Relaxed structures: F-43m ZnS(111)A on P-3m1 MgBr2(0001)

4 cells of ZnS(111)A on 4 of MgBr2(0001), with [1-10] along [11-20]; the film is strained by +0.7% and +0.7% in the plane and −0.4% along its normal. The learned potential PET-MAD placed the film on the substrate, for up to three pairs of terminations. DFT then relaxed up to 6 Å on each side of the interface, with the rest of the substrate held and the rest of the film rigid, and the same atoms of each slab alone.

The interface (24 Br, 12 Mg, 32 S and 32 Zn atoms), relaxed in r2SCAN+rVV10:
100
Lattice="7.6472 0 0 -3.8236 6.6227 0 0 0 56" pbc="T T F"
Br 1.914 1.105 6.848
Br 5.737 1.105 6.848
Br 0.002 4.416 6.848
Br 3.826 4.416 6.848
Mg 0 0.002 8.351
Mg 3.824 0.002 8.351
Mg -1.912 3.314 8.351
Mg 1.912 3.314 8.351
Br 0.003 2.209 9.845
Br 3.826 2.209 9.845
Br -1.909 5.52 9.845
Br 1.914 5.52 9.845
Br 1.912 1.104 13.105
Br 5.735 1.104 13.105
Br 0 4.415 13.105
Br 3.824 4.415 13.105
Mg 0 0 14.603
Mg 3.824 0 14.603
Mg -1.912 3.311 14.603
Mg 1.912 3.311 14.603
Br 0 2.208 16.1
Br 3.824 2.208 16.1
Br -1.912 5.519 16.1
Br 1.912 5.519 16.1
Br 1.997 1.116 19.299
Br 5.815 1.121 19.346
Br 0.075 4.423 19.346
Br 3.91 4.42 19.345
Mg 0.091 0.014 20.814
Mg 3.9 0.016 20.822
Mg 1.996 3.315 20.82
Mg -1.826 3.322 20.881
Br 0.116 2.198 22.316
Br 3.885 2.206 22.331
Br -1.83 5.563 22.322
Br 1.996 5.531 22.356
S -1.725 3.345 25.103
Zn -0.04 2.373 26.503
Zn 4.242 2.372 26.505
Zn -1.721 5.288 26.505
S 2.103 1.137 26.957
Zn 2.104 5.552 27.346
S 5.927 1.122 27.585
S 0.205 4.455 27.584
S 4.003 4.455 27.587
Zn 2.108 1.135 29.42
Zn 5.932 1.121 29.894
Zn 0.21 4.454 29.893
Zn 4.007 4.455 29.894
S 0.258 0.067 30.523
S 3.959 0.067 30.523
S 2.108 3.272 30.523
S -1.715 3.343 30.575
Zn 0.197 0.032 32.864
Zn 4.02 0.032 32.864
Zn -1.715 3.343 32.864
Zn 2.109 3.343 32.864
S 0.197 2.239 33.626
S 4.02 2.239 33.626
S -1.715 5.551 33.626
S 2.109 5.551 33.626
Zn 0.197 2.239 35.954
Zn 4.02 2.239 35.954
Zn -1.715 5.551 35.954
Zn 2.109 5.551 35.954
S 2.109 1.135 36.715
S 5.932 1.135 36.715
S 0.197 4.447 36.715
S 4.02 4.447 36.715
Zn 2.109 1.136 39.043
Zn 5.932 1.136 39.043
Zn 0.197 4.447 39.043
Zn 4.02 4.447 39.043
S 0.197 0.032 39.804
S 4.02 0.032 39.804
S -1.715 3.343 39.804
S 2.109 3.343 39.804
Zn 0.197 0.032 42.133
Zn 4.02 0.032 42.133
Zn -1.715 3.343 42.133
Zn 2.109 3.343 42.133
S 0.197 2.239 42.894
S 4.02 2.239 42.894
S -1.715 5.551 42.894
S 2.109 5.551 42.894
Zn 0.195 2.241 45.211
Zn 4.018 2.263 45.226
Zn -1.734 5.542 45.227
Zn 2.128 5.542 45.226
S 2.122 1.129 45.99
S 5.916 1.13 45.99
S 4.021 4.449 45.964
S 0.197 4.465 45.991
Zn 1.717 1.367 48.256
Zn 6.325 1.369 48.254
Zn 0.197 4 48.255
Zn 4.022 4.454 48.312
S 0.198 0.001 49.174
S -1.746 3.367 49.171
S 2.142 3.367 49.172

The strained slab of F-43m ZnS(111)A alone (32 S and 32 Zn atoms), relaxed in r2SCAN+rVV10:
64
Lattice="7.6472 0 0 -3.8236 6.6227 0 0 0 38.4" pbc="T T F"
S -1.708 3.35 7.129
Zn -0.036 2.382 8.564
Zn 4.268 2.382 8.564
Zn -1.707 5.28 8.566
S 2.116 1.141 9.037
Zn 2.116 5.555 9.445
S 5.94 1.13 9.657
S 0.214 4.456 9.657
S 4.019 4.457 9.656
Zn 2.117 1.137 11.489
Zn 5.941 1.124 11.967
Zn 0.217 4.455 11.968
Zn 4.017 4.455 11.967
S 0.266 0.069 12.597
S 3.968 0.068 12.597
S 2.117 3.274 12.597
S -1.707 3.345 12.65
Zn 0.207 0.031 14.938
Zn 4.03 0.031 14.938
Zn -1.705 3.342 14.938
Zn 2.119 3.342 14.938
S 0.207 2.238 15.699
S 4.031 2.238 15.699
S -1.705 5.55 15.699
S 2.119 5.55 15.699
Zn 0.207 2.238 18.027
Zn 4.031 2.238 18.027
Zn -1.705 5.55 18.027
Zn 2.119 5.55 18.027
S 2.119 1.134 18.789
S 5.942 1.134 18.789
S 0.207 4.446 18.789
S 4.03 4.446 18.789
Zn 2.119 1.135 21.117
Zn 5.942 1.135 21.117
Zn 0.207 4.446 21.117
Zn 4.03 4.446 21.117
S 0.207 0.031 21.878
S 4.03 0.031 21.878
S -1.705 3.342 21.878
S 2.119 3.342 21.878
Zn 0.207 0.031 24.206
Zn 4.03 0.031 24.206
Zn -1.705 3.342 24.206
Zn 2.119 3.342 24.206
S 0.207 2.238 24.967
S 4.031 2.238 24.967
S -1.705 5.55 24.967
S 2.119 5.55 24.967
Zn 0.205 2.24 27.284
Zn 4.029 2.262 27.3
Zn -1.724 5.541 27.3
Zn 2.138 5.54 27.299
S 4.031 4.448 28.038
S 2.132 1.128 28.064
S 5.926 1.129 28.064
S 0.208 4.464 28.064
Zn 1.728 1.366 30.329
Zn 6.335 1.367 30.328
Zn 0.207 3.999 30.328
Zn 4.032 4.453 30.386
S 0.208 0 31.247
S -1.736 3.366 31.245
S 2.153 3.366 31.245
